Relaxed structures from a DFT study of Ti on Ga's site at the inversion domain boundary of the type IDB* on (10-10) in GaN (P63mc)

They can include metastable forms and reference structures, such as a clean host or a free molecule. Learned potentials proposed many of the starting structures, and made any amorphous part.

A guest at one site (Ga143N144Ti, charge +1), relaxed in r2SCAN:
288
Lattice="9.551 0 0 0 10.3685 0 0 0 33.1744" pbc="T T T"
N 0 3.191 0.874
N 3.184 3.191 0.874
N 6.367 3.191 0.875
Ga 0 5.144 0.865
Ga 3.184 5.144 0.865
Ga 6.367 5.145 0.865
N 0 8.374 0.875
N 3.184 8.374 0.875
N 6.367 8.374 0.875
Ga 0 10.327 0.863
Ga 3.184 10.327 0.863
Ga 6.367 10.327 0.862
N 1.592 0.597 1.792
N 4.776 0.597 1.791
N 7.959 0.597 1.791
Ga 1.592 2.549 1.774
Ga 4.776 2.549 1.776
Ga 7.958 2.549 1.776
N 1.592 5.78 1.795
N 4.775 5.781 1.795
N 7.96 5.781 1.795
Ga 1.592 7.733 1.779
Ga 4.775 7.734 1.781
Ga 7.959 7.734 1.781
N 1.592 3.188 3.632
N 4.776 3.189 3.631
N 7.958 3.189 3.631
Ga 1.592 5.145 3.623
Ga 4.778 5.146 3.624
Ga 7.957 5.146 3.624
N 1.592 8.369 3.632
N 4.775 8.371 3.632
N 7.96 8.371 3.632
Ga 1.592 10.32 3.617
Ga 4.781 10.323 3.617
Ga 7.954 10.323 3.617
N 3.185 0.593 4.545
N 6.367 0.594 4.55
N 9.55 0.593 4.545
Ga 3.188 2.536 4.508
Ga 6.367 2.542 4.531
Ga 9.547 2.536 4.508
Ga 0 7.729 4.534
Ga 3.184 7.729 4.534
Ga 6.367 7.729 4.535
N 0 5.775 4.555
N 3.183 5.775 4.555
N 6.367 5.779 4.552
N 0.004 3.181 6.393
N 3.179 3.181 6.393
N 6.367 3.204 6.378
Ga 3.192 5.162 6.394
Ga 6.367 5.152 6.393
Ga 9.543 5.162 6.394
N 0.006 8.385 6.388
N 3.178 8.385 6.388
N 6.367 8.38 6.384
Ga 3.21 10.321 6.373
Ga 6.367 10.322 6.389
Ga 9.525 10.321 6.374
N 1.592 0.635 7.259
N 4.778 0.591 7.28
N 7.957 0.591 7.28
Ti 1.592 2.573 7.3
Ga 4.8 2.566 7.28
Ga 7.934 2.566 7.28
N 1.592 5.747 7.292
N 4.775 5.769 7.285
N 7.96 5.769 7.285
Ga 1.592 7.747 7.277
Ga 4.777 7.757 7.276
Ga 7.957 7.757 7.276
Ga 1.592 0.654 9.242
Ga 4.781 0.655 9.232
Ga 7.954 0.655 9.232
N 4.777 2.64 9.218
N 7.958 2.64 9.218
N 1.592 2.679 9.213
Ga 1.592 5.847 9.245
Ga 4.778 5.849 9.236
Ga 7.957 5.849 9.236
N 1.592 7.826 9.215
N 4.775 7.829 9.217
N 7.96 7.829 9.217
N 0.005 0.039 10.104
N 3.179 0.039 10.104
N 6.368 0.029 10.116
Ga 3.213 3.285 10.133
Ga 6.368 3.273 10.113
Ga 9.522 3.285 10.133
N 3.185 5.218 10.121
N 6.368 5.216 10.117
N 9.55 5.218 10.121
Ga 0 8.452 10.106
Ga 3.184 8.452 10.106
Ga 6.367 8.451 10.109
N 6.368 2.633 11.948
N 0 7.822 11.945
N 3.184 7.822 11.945
N 6.368 7.817 11.948
Ga 0 0.682 11.969
Ga 3.184 0.682 11.969
Ga 6.368 0.683 11.966
N 0.001 2.632 11.951
N 3.183 2.632 11.951
Ga -0.001 5.873 11.973
Ga 3.185 5.873 11.973
Ga 6.368 5.868 11.968
N 1.592 0.041 12.865
N 4.775 0.039 12.864
N 7.96 0.039 12.864
Ga 1.592 3.273 12.88
Ga 4.779 3.271 12.881
Ga 7.956 3.271 12.881
N 1.592 5.226 12.869
N 4.776 5.224 12.869
N 7.959 5.224 12.869
Ga 1.592 8.454 12.875
Ga 4.777 8.453 12.875
Ga 7.958 8.453 12.875
Ga 1.592 0.678 14.717
Ga 4.775 0.677 14.716
Ga 7.96 0.677 14.716
N 1.592 2.631 14.705
N 4.776 2.63 14.707
N 7.96 2.63 14.707
Ga 1.592 5.863 14.719
Ga 4.776 5.863 14.719
Ga 7.959 5.863 14.719
N 1.592 7.815 14.704
N 4.775 7.815 14.705
N 7.96 7.815 14.705
N 0 0.037 15.623
N 3.184 0.037 15.623
N 6.368 0.037 15.622
Ga 0 3.269 15.634
Ga 3.184 3.269 15.634
Ga 6.368 3.268 15.634
N 0 5.222 15.625
N 3.184 5.222 15.625
N 6.368 5.221 15.625
Ga 0 8.453 15.632
Ga 3.184 8.453 15.632
Ga 6.368 8.452 15.632
Ga 0 0.675 17.471
Ga 3.184 0.675 17.471
Ga 6.368 0.675 17.47
N 0 2.628 17.463
N 3.184 2.628 17.463
N 6.368 2.628 17.463
Ga 0 5.859 17.472
Ga 3.184 5.859 17.472
Ga 6.368 5.859 17.472
N 0 7.812 17.462
N 3.184 7.812 17.462
N 6.368 7.812 17.462
N 1.592 0.036 18.381
N 4.776 0.036 18.38
N 7.959 0.036 18.38
Ga 1.592 3.267 18.387
Ga 4.776 3.267 18.386
Ga 7.959 3.267 18.386
N 1.592 5.22 18.382
N 4.776 5.22 18.382
N 7.959 5.22 18.382
Ga 1.592 8.452 18.386
Ga 4.776 8.452 18.386
Ga 7.959 8.452 18.386
Ga 1.592 0.673 20.226
Ga 4.776 0.673 20.226
Ga 7.959 0.673 20.226
N 1.592 2.627 20.22
N 4.776 2.627 20.22
N 7.959 2.627 20.22
Ga 1.592 5.857 20.227
Ga 4.776 5.857 20.227
Ga 7.959 5.857 20.227
N 1.592 7.811 20.219
N 4.776 7.811 20.219
N 7.959 7.811 20.219
N 0 0.036 21.138
N 3.184 0.036 21.138
N 6.367 0.036 21.138
Ga 0 3.271 21.134
Ga 3.184 3.271 21.134
Ga 6.367 3.271 21.134
N 0 5.22 21.139
N 3.184 5.22 21.139
N 6.367 5.22 21.139
Ga 0 8.455 21.133
Ga 3.184 8.455 21.133
Ga 6.367 8.455 21.133
Ga 0 0.674 22.987
Ga 3.184 0.674 22.987
Ga 6.367 0.674 22.987
N 0 2.619 22.972
N 3.184 2.619 22.972
N 6.367 2.619 22.972
Ga 0 5.859 22.988
Ga 3.184 5.859 22.988
Ga 6.367 5.859 22.988
N 0 7.803 22.972
N 3.184 7.803 22.972
N 6.367 7.803 22.972
N 1.592 0.046 23.867
N 4.776 0.046 23.867
N 7.959 0.046 23.867
Ga 1.592 3.249 23.859
Ga 4.776 3.249 23.859
Ga 7.959 3.249 23.859
N 1.592 5.23 23.867
N 4.776 5.23 23.867
N 7.959 5.23 23.867
Ga 1.592 8.433 23.859
Ga 4.776 8.433 23.859
Ga 7.959 8.433 23.859
N 1.592 3.184 25.806
N 4.776 3.184 25.806
N 7.959 3.184 25.806
Ga 1.592 5.165 25.812
Ga 4.776 5.165 25.812
Ga 7.959 5.165 25.812
N 1.592 8.368 25.806
N 4.776 8.368 25.806
N 7.959 8.368 25.806
Ga 1.592 10.349 25.812
Ga 4.776 10.349 25.812
Ga 7.959 10.349 25.812
N 0 0.611 26.701
N 3.184 0.611 26.701
N 6.367 0.611 26.701
Ga 0 2.555 26.683
Ga 3.184 2.555 26.683
Ga 6.367 2.555 26.683
N 0 5.795 26.701
N 3.184 5.795 26.701
N 6.367 5.795 26.701
Ga 0 7.74 26.683
Ga 3.184 7.74 26.683
Ga 6.367 7.74 26.683
N 0 3.193 28.535
N 3.184 3.193 28.535
N 6.367 3.193 28.535
Ga 0 5.143 28.538
Ga 3.184 5.143 28.538
Ga 6.367 5.143 28.538
N 0 8.378 28.535
N 3.184 8.378 28.535
N 6.367 8.378 28.535
Ga 0 10.327 28.537
Ga 3.184 10.327 28.537
Ga 6.367 10.327 28.537
Ga 1.592 2.556 29.444
Ga 4.776 2.556 29.444
Ga 7.959 2.556 29.444
Ga 1.592 7.74 29.445
Ga 4.776 7.74 29.445
Ga 7.959 7.74 29.445
N 1.592 0.602 29.453
N 4.775 0.602 29.453
N 7.959 0.602 29.453
N 1.592 5.786 29.454
N 4.776 5.786 29.454
N 7.959 5.786 29.454
N 1.592 3.193 31.292
N 4.776 3.193 31.292
N 7.959 3.193 31.292
Ga 1.592 5.146 31.285
Ga 4.775 5.146 31.286
Ga 7.959 5.146 31.286
N 1.592 8.377 31.292
N 4.776 8.377 31.292
N 7.959 8.377 31.292
Ga 1.592 10.329 31.284
Ga 4.775 10.329 31.284
Ga 7.959 10.329 31.284
N 0 0.6 32.21
N 3.184 0.6 32.21
N 6.367 0.6 32.209
Ga 0 2.553 32.199
Ga 3.184 2.553 32.199
Ga 6.367 2.553 32.199
N 0 5.784 32.211
N 3.184 5.784 32.211
N 6.367 5.784 32.211
Ga 0 7.737 32.2
Ga 3.184 7.737 32.2
Ga 6.367 7.737 32.201

A guest at one site (Ga143N144Ti, charge +1), relaxed in r2SCAN:
288
Lattice="9.551 0 0 0 10.3685 0 0 0 33.1744" pbc="T T T"
N 0 3.192 0.874
N 3.184 3.193 0.875
N 6.367 3.193 0.875
Ga 0 5.146 0.864
Ga 3.185 5.146 0.864
Ga 6.366 5.146 0.864
N 0 8.377 0.874
N 3.184 8.378 0.874
N 6.367 8.378 0.874
Ga 0 10.328 0.861
Ga 3.186 10.33 0.861
Ga 6.365 10.33 0.861
N 1.591 0.601 1.793
N 4.776 0.601 1.793
N 7.96 0.601 1.793
Ga 1.592 2.556 1.778
Ga 4.776 2.554 1.782
Ga 7.959 2.556 1.778
N 1.592 5.783 1.793
N 4.776 5.784 1.793
N 7.959 5.783 1.793
Ga 1.593 7.734 1.775
Ga 4.776 7.736 1.781
Ga 7.958 7.734 1.775
N 1.592 3.19 3.632
N 4.776 3.192 3.633
N 7.959 3.19 3.632
Ga 1.596 5.149 3.623
Ga 4.776 5.147 3.623
Ga 7.955 5.149 3.623
N 1.593 8.376 3.63
N 4.776 8.377 3.631
N 7.958 8.376 3.63
Ga 1.614 10.323 3.608
Ga 4.776 10.33 3.619
Ga 7.937 10.323 3.608
Ga 0 2.577 4.53
Ga 3.186 2.553 4.538
Ga 6.365 2.553 4.538
Ga 0 7.724 4.511
Ga 3.188 7.728 4.535
Ga 6.364 7.728 4.535
N 0 0.593 4.561
N 3.184 0.6 4.552
N 6.368 0.6 4.552
N 0 5.783 4.552
N 3.184 5.781 4.551
N 6.367 5.781 4.551
N 0 3.195 6.387
N 3.183 3.198 6.386
N 6.368 3.198 6.386
Ga 3.187 5.15 6.394
Ga 6.364 5.15 6.394
Ga 0 5.154 6.396
N 0 8.414 6.383
N 3.185 8.387 6.381
N 6.366 8.387 6.382
Ti 0 10.349 6.398
Ga 3.207 10.325 6.386
Ga 6.344 10.325 6.386
N 1.582 0.579 7.281
N 4.776 0.595 7.283
N 7.969 0.579 7.281
Ga 1.599 2.609 7.289
Ga 4.776 2.58 7.28
Ga 7.952 2.609 7.289
N 1.591 5.775 7.279
N 4.776 5.773 7.28
N 7.96 5.775 7.279
Ga 1.61 7.75 7.284
Ga 7.941 7.749 7.284
Ga 4.776 7.752 7.278
Ga 4.776 0.661 9.238
N 1.592 2.638 9.218
N 4.776 2.64 9.219
N 7.959 2.638 9.218
Ga 1.592 5.843 9.237
Ga 4.776 5.842 9.234
Ga 7.96 5.843 9.237
N 1.591 7.827 9.216
N 4.775 7.824 9.216
N 7.96 7.827 9.216
Ga 1.597 0.672 9.266
Ga 7.955 0.672 9.266
N 0 0.03 10.115
N 3.185 0.027 10.114
N 6.366 0.027 10.114
Ga 0 3.272 10.115
Ga 3.189 3.271 10.114
Ga 6.362 3.271 10.114
N 0 5.211 10.113
N 3.183 5.212 10.113
N 6.368 5.212 10.113
Ga 0 8.45 10.112
Ga 3.185 8.449 10.11
Ga 6.366 8.449 10.11
N 0 2.628 11.946
N 3.183 2.628 11.947
N 6.368 2.628 11.947
N 0 7.813 11.946
N 3.183 7.813 11.946
N 6.368 7.813 11.946
Ga 0 0.679 11.975
Ga 3.185 0.679 11.971
Ga 6.366 0.679 11.971
Ga 0 5.863 11.968
Ga 3.184 5.863 11.966
Ga 6.367 5.863 11.966
N 1.593 0.034 12.867
N 4.776 0.034 12.867
N 7.958 0.034 12.867
Ga 1.592 3.266 12.876
Ga 4.776 3.266 12.875
Ga 7.959 3.266 12.876
N 1.592 5.219 12.866
N 4.776 5.219 12.866
N 7.959 5.219 12.866
Ga 1.592 8.448 12.875
Ga 4.776 8.447 12.874
Ga 7.959 8.448 12.875
Ga 1.592 0.674 14.717
Ga 4.776 0.673 14.717
Ga 7.959 0.674 14.717
N 1.592 2.626 14.704
N 4.776 2.626 14.704
N 7.959 2.626 14.704
Ga 1.592 5.858 14.716
Ga 4.776 5.858 14.715
Ga 7.959 5.858 14.716
N 1.592 7.811 14.705
N 4.776 7.81 14.704
N 7.959 7.811 14.705
N 0 0.033 15.624
N 3.184 0.033 15.624
N 6.367 0.033 15.624
Ga 0 3.265 15.631
Ga 3.184 3.265 15.631
Ga 6.367 3.265 15.631
N 0 5.218 15.624
N 3.184 5.218 15.623
N 6.367 5.218 15.623
Ga 0 8.449 15.631
Ga 3.184 8.448 15.631
Ga 6.367 8.448 15.631
Ga 0 0.672 17.47
Ga 3.184 0.672 17.47
Ga 6.367 0.672 17.47
N 0 2.625 17.462
N 3.184 2.625 17.462
N 6.367 2.625 17.462
Ga 0 5.856 17.469
Ga 3.184 5.856 17.469
Ga 6.367 5.856 17.469
N 0 7.81 17.462
N 3.184 7.81 17.462
N 6.367 7.81 17.462
N 1.592 0.033 18.381
N 4.776 0.033 18.381
N 7.959 0.033 18.381
Ga 1.592 3.265 18.384
Ga 4.776 3.265 18.384
Ga 7.959 3.265 18.384
N 1.592 5.218 18.38
N 4.776 5.218 18.38
N 7.959 5.218 18.38
Ga 1.592 8.449 18.384
Ga 4.776 8.449 18.384
Ga 7.959 8.449 18.384
Ga 1.592 0.671 20.225
Ga 4.776 0.671 20.225
Ga 7.959 0.671 20.225
N 1.592 2.625 20.219
N 4.776 2.625 20.219
N 7.959 2.625 20.219
Ga 1.592 5.856 20.225
Ga 4.776 5.856 20.225
Ga 7.959 5.856 20.225
N 1.592 7.81 20.219
N 4.776 7.81 20.219
N 7.959 7.81 20.219
N 0 0.035 21.138
N 3.184 0.035 21.138
N 6.367 0.035 21.138
Ga 0 3.27 21.132
Ga 3.184 3.27 21.132
Ga 6.367 3.27 21.132
N 0 5.219 21.138
N 3.184 5.219 21.138
N 6.367 5.219 21.138
Ga 0 8.454 21.132
Ga 3.184 8.454 21.132
Ga 6.367 8.454 21.132
Ga 0 0.674 22.986
Ga 3.184 0.674 22.986
Ga 6.367 0.674 22.986
N 0 2.618 22.972
N 3.184 2.618 22.972
N 6.367 2.618 22.972
Ga 0 5.858 22.986
Ga 3.184 5.858 22.986
Ga 6.367 5.858 22.986
N 0 7.803 22.972
N 3.184 7.803 22.972
N 6.367 7.803 22.972
N 1.592 0.046 23.867
N 4.776 0.046 23.867
N 7.959 0.046 23.867
Ga 1.592 3.249 23.857
Ga 4.776 3.249 23.857
Ga 7.959 3.249 23.857
N 1.592 5.23 23.867
N 4.776 5.23 23.867
N 7.959 5.23 23.867
Ga 1.592 8.434 23.857
Ga 4.776 8.434 23.857
Ga 7.959 8.434 23.857
N 1.592 3.185 25.805
N 4.776 3.185 25.805
N 7.959 3.185 25.805
Ga 1.592 5.166 25.811
Ga 4.776 5.166 25.811
Ga 7.959 5.166 25.811
N 1.592 8.369 25.805
N 4.776 8.369 25.805
N 7.959 8.369 25.805
Ga 1.592 10.35 25.811
Ga 4.776 10.35 25.811
Ga 7.959 10.35 25.811
N 0 0.612 26.701
N 3.184 0.612 26.701
N 6.367 0.612 26.701
Ga 0 2.556 26.682
Ga 3.184 2.556 26.682
Ga 6.367 2.556 26.682
N 0 5.796 26.701
N 3.184 5.796 26.701
N 6.367 5.796 26.701
Ga 0 7.74 26.682
Ga 3.184 7.741 26.682
Ga 6.367 7.74 26.682
N 0 3.194 28.535
N 3.184 3.195 28.535
N 6.367 3.195 28.535
Ga 0 5.144 28.536
Ga 3.184 5.144 28.536
Ga 6.367 5.144 28.536
N 0 8.379 28.534
N 3.184 8.379 28.534
N 6.367 8.379 28.534
Ga 0 10.328 28.536
Ga 3.184 10.328 28.536
Ga 6.368 10.328 28.536
Ga 1.592 2.558 29.443
Ga 4.776 2.558 29.444
Ga 7.959 2.558 29.443
Ga 1.592 7.742 29.443
Ga 4.776 7.742 29.443
Ga 7.959 7.742 29.443
N 1.592 0.603 29.453
N 4.776 0.604 29.453
N 7.959 0.603 29.453
N 1.592 5.788 29.453
N 4.776 5.788 29.453
N 7.959 5.788 29.453
N 1.592 3.194 31.292
N 4.776 3.195 31.292
N 7.959 3.194 31.292
Ga 1.592 5.147 31.284
Ga 4.776 5.147 31.284
Ga 7.959 5.147 31.284
N 1.592 8.379 31.292
N 4.776 8.379 31.292
N 7.959 8.379 31.292
Ga 1.592 10.331 31.283
Ga 4.776 10.331 31.283
Ga 7.959 10.331 31.283
N 0 0.602 32.211
N 3.183 0.603 32.21
N 6.368 0.603 32.21
Ga 0 2.555 32.199
Ga 3.184 2.556 32.2
Ga 6.367 2.556 32.2
N 0 5.786 32.211
N 3.184 5.786 32.211
N 6.368 5.786 32.211
Ga 0 7.739 32.198
Ga 3.184 7.739 32.199
Ga 6.367 7.739 32.199

A guest at one site (Ga143N144Ti, charge +1), relaxed in r2SCAN:
288
Lattice="9.551 0 0 0 10.3685 0 0 0 33.1744" pbc="T T T"
N -0.001 3.192 0.872
N 3.185 3.192 0.874
N 6.365 3.192 0.874
Ga -0.001 5.148 0.861
Ga 3.186 5.148 0.863
Ga 6.364 5.148 0.863
N -0.001 8.373 0.873
N 3.183 8.374 0.874
N 6.367 8.374 0.874
Ga -0.001 10.323 0.859
Ga 3.188 10.325 0.86
Ga 6.362 10.325 0.86
N 1.591 0.597 1.791
N 4.775 0.597 1.793
N 7.959 0.597 1.791
Ga 1.595 2.543 1.752
Ga 4.775 2.547 1.781
Ga 7.954 2.543 1.752
N 1.591 5.781 1.793
N 4.775 5.782 1.793
N 7.959 5.781 1.792
Ga 1.591 7.738 1.781
Ga 4.775 7.735 1.784
Ga 7.959 7.738 1.781
N 1.583 3.184 3.634
N 4.775 3.193 3.627
N 7.967 3.184 3.634
Ga 1.6 5.176 3.625
Ga 4.775 5.152 3.626
Ga 7.95 5.176 3.625
N 1.589 8.378 3.632
N 4.775 8.373 3.631
N 7.961 8.378 3.632
Ga 1.612 10.323 3.617
Ga 4.775 10.324 3.625
Ga 7.937 10.323 3.617
N -0.001 0.643 4.549
Ti -0.001 2.571 4.544
Ga -0.001 7.738 4.545
Ga 3.186 7.736 4.546
Ga 6.364 7.736 4.546
N 3.184 0.598 4.551
N 6.366 0.598 4.551
Ga 3.207 2.54 4.555
Ga 6.343 2.54 4.555
N -0.001 5.774 4.552
N 3.184 5.781 4.551
N 6.366 5.781 4.551
N -0.001 3.194 6.375
N 3.184 3.204 6.381
N 6.366 3.204 6.381
Ga -0.001 5.174 6.415
Ga 3.186 5.152 6.405
Ga 6.364 5.152 6.405
N -0.001 8.388 6.382
N 3.183 8.384 6.384
N 6.367 8.384 6.384
Ga -0.001 10.325 6.432
Ga 3.187 10.326 6.406
Ga 6.363 10.326 6.406
N 1.593 0.594 7.281
N 4.775 0.594 7.28
N 7.957 0.594 7.281
Ga 1.614 2.569 7.296
Ga 4.775 2.575 7.286
Ga 7.936 2.569 7.296
N 1.592 5.772 7.283
N 4.775 5.776 7.281
N 7.958 5.772 7.283
Ga 1.595 7.759 7.282
Ga 4.775 7.758 7.282
Ga 7.955 7.759 7.282
Ga 1.592 0.657 9.244
Ga 4.775 0.658 9.238
Ga 7.958 0.656 9.244
N 1.591 2.641 9.22
N 4.775 2.641 9.219
N 7.959 2.641 9.22
Ga 1.592 5.846 9.242
Ga 4.775 5.845 9.238
Ga 7.958 5.846 9.242
N 1.591 7.826 9.217
N 4.775 7.826 9.218
N 7.959 7.826 9.217
N -0.001 0.027 10.115
N 3.184 0.028 10.115
N 6.366 0.028 10.115
Ga -0.001 3.271 10.114
Ga 3.186 3.271 10.114
Ga 6.364 3.271 10.114
N -0.001 5.213 10.115
N 3.183 5.213 10.115
N 6.366 5.213 10.115
Ga -0.001 8.45 10.111
Ga 3.184 8.452 10.111
Ga 6.366 8.452 10.111
N -0.001 2.629 11.947
N 3.183 2.629 11.948
N 6.367 2.629 11.948
N -0.001 7.814 11.947
N 3.183 7.814 11.947
N 6.367 7.814 11.947
Ga -0.001 0.679 11.968
Ga 3.184 0.679 11.967
Ga 6.366 0.679 11.967
Ga -0.001 5.864 11.968
Ga 3.183 5.864 11.967
Ga 6.367 5.864 11.967
N 1.591 0.035 12.867
N 4.775 0.035 12.867
N 7.959 0.035 12.867
Ga 1.591 3.266 12.874
Ga 4.775 3.266 12.874
Ga 7.959 3.266 12.874
N 1.591 5.219 12.867
N 4.775 5.219 12.867
N 7.959 5.219 12.867
Ga 1.591 8.45 12.873
Ga 4.775 8.449 12.873
Ga 7.958 8.45 12.873
Ga 1.591 0.674 14.715
Ga 4.775 0.674 14.715
Ga 7.959 0.674 14.715
N 1.591 2.627 14.705
N 4.775 2.627 14.705
N 7.959 2.627 14.705
Ga 1.591 5.859 14.715
Ga 4.775 5.859 14.715
Ga 7.959 5.859 14.715
N 1.591 7.811 14.705
N 4.775 7.811 14.705
N 7.959 7.811 14.705
N 0 0.034 15.624
N 3.183 0.034 15.624
N 6.367 0.034 15.624
Ga 0 3.265 15.629
Ga 3.183 3.265 15.629
Ga 6.367 3.265 15.629
N 0 5.218 15.624
N 3.183 5.218 15.624
N 6.367 5.218 15.624
Ga 0 8.45 15.629
Ga 3.183 8.45 15.629
Ga 6.367 8.45 15.629
Ga 0 0.673 17.467
Ga 3.183 0.673 17.467
Ga 6.367 0.673 17.467
N 0 2.626 17.462
N 3.183 2.626 17.462
N 6.367 2.626 17.462
Ga 0 5.857 17.467
Ga 3.183 5.857 17.467
Ga 6.367 5.857 17.467
N 0 7.81 17.462
N 3.183 7.81 17.462
N 6.367 7.81 17.462
N 1.591 0.034 18.381
N 4.775 0.034 18.381
N 7.959 0.034 18.381
Ga 1.591 3.266 18.382
Ga 4.775 3.266 18.382
Ga 7.959 3.266 18.382
N 1.591 5.219 18.381
N 4.775 5.219 18.381
N 7.959 5.219 18.381
Ga 1.591 8.45 18.382
Ga 4.775 8.45 18.382
Ga 7.959 8.45 18.382
Ga 1.591 0.672 20.223
Ga 4.775 0.672 20.223
Ga 7.959 0.672 20.223
N 1.591 2.627 20.219
N 4.775 2.627 20.219
N 7.959 2.627 20.219
Ga 1.591 5.857 20.223
Ga 4.775 5.857 20.223
Ga 7.959 5.857 20.223
N 1.591 7.811 20.219
N 4.775 7.811 20.219
N 7.959 7.811 20.219
N 0 0.036 21.138
N 3.183 0.036 21.138
N 6.367 0.036 21.138
Ga 0 3.271 21.13
Ga 3.183 3.271 21.13
Ga 6.367 3.271 21.13
N 0 5.22 21.138
N 3.183 5.22 21.138
N 6.367 5.22 21.138
Ga 0 8.455 21.13
Ga 3.183 8.455 21.13
Ga 6.367 8.455 21.13
Ga 0 0.676 22.984
Ga 3.183 0.676 22.984
Ga 6.367 0.676 22.984
N 0 2.62 22.972
N 3.183 2.62 22.972
N 6.367 2.62 22.972
Ga 0 5.86 22.984
Ga 3.183 5.86 22.984
Ga 6.367 5.86 22.984
N 0 7.804 22.972
N 3.183 7.804 22.972
N 6.367 7.804 22.972
N 1.591 0.048 23.866
N 4.775 0.048 23.866
N 7.959 0.048 23.866
Ga 1.591 3.251 23.855
Ga 4.775 3.251 23.855
Ga 7.959 3.251 23.855
N 1.591 5.232 23.866
N 4.775 5.232 23.866
N 7.959 5.232 23.866
Ga 1.591 8.435 23.855
Ga 4.775 8.435 23.855
Ga 7.959 8.435 23.855
N 1.591 3.186 25.805
N 4.775 3.186 25.805
N 7.959 3.186 25.805
Ga 1.591 5.167 25.808
Ga 4.775 5.167 25.808
Ga 7.959 5.167 25.808
N 1.591 8.37 25.805
N 4.775 8.37 25.805
N 7.959 8.37 25.805
Ga 1.591 10.351 25.808
Ga 4.775 10.351 25.808
Ga 7.959 10.351 25.808
N 0 0.613 26.7
N 3.183 0.613 26.7
N 6.367 0.613 26.7
Ga 0 2.557 26.679
Ga 3.183 2.557 26.679
Ga 6.367 2.557 26.679
N 0 5.797 26.7
N 3.183 5.797 26.7
N 6.367 5.797 26.7
Ga 0 7.741 26.679
Ga 3.183 7.741 26.679
Ga 6.367 7.741 26.679
N 0 3.195 28.534
N 3.183 3.195 28.534
N 6.367 3.195 28.534
Ga 0 5.144 28.534
Ga 3.183 5.144 28.534
Ga 6.367 5.144 28.534
N 0 8.379 28.534
N 3.183 8.379 28.534
N 6.367 8.379 28.534
Ga 0 10.328 28.533
Ga 3.183 10.328 28.533
Ga 6.367 10.328 28.533
Ga 1.592 2.557 29.44
Ga 4.775 2.557 29.44
Ga 7.958 2.557 29.44
Ga 1.591 7.741 29.441
Ga 4.775 7.741 29.441
Ga 7.959 7.741 29.441
N 1.591 0.603 29.453
N 4.775 0.603 29.453
N 7.959 0.603 29.453
N 1.591 5.787 29.453
N 4.775 5.787 29.453
N 7.959 5.787 29.453
N 1.592 3.193 31.291
N 4.775 3.194 31.292
N 7.958 3.193 31.291
Ga 1.592 5.147 31.281
Ga 4.775 5.147 31.282
Ga 7.958 5.147 31.281
N 1.592 8.377 31.291
N 4.775 8.377 31.292
N 7.959 8.377 31.291
Ga 1.592 10.329 31.281
Ga 4.775 10.329 31.281
Ga 7.958 10.329 31.281
N 0 0.6 32.21
N 3.183 0.601 32.21
N 6.367 0.601 32.21
Ga 0 2.553 32.19
Ga 3.184 2.553 32.194
Ga 6.366 2.553 32.194
N -0.001 5.784 32.21
N 3.183 5.784 32.21
N 6.367 5.784 32.21
Ga 0 7.738 32.196
Ga 3.183 7.738 32.198
Ga 6.367 7.738 32.198
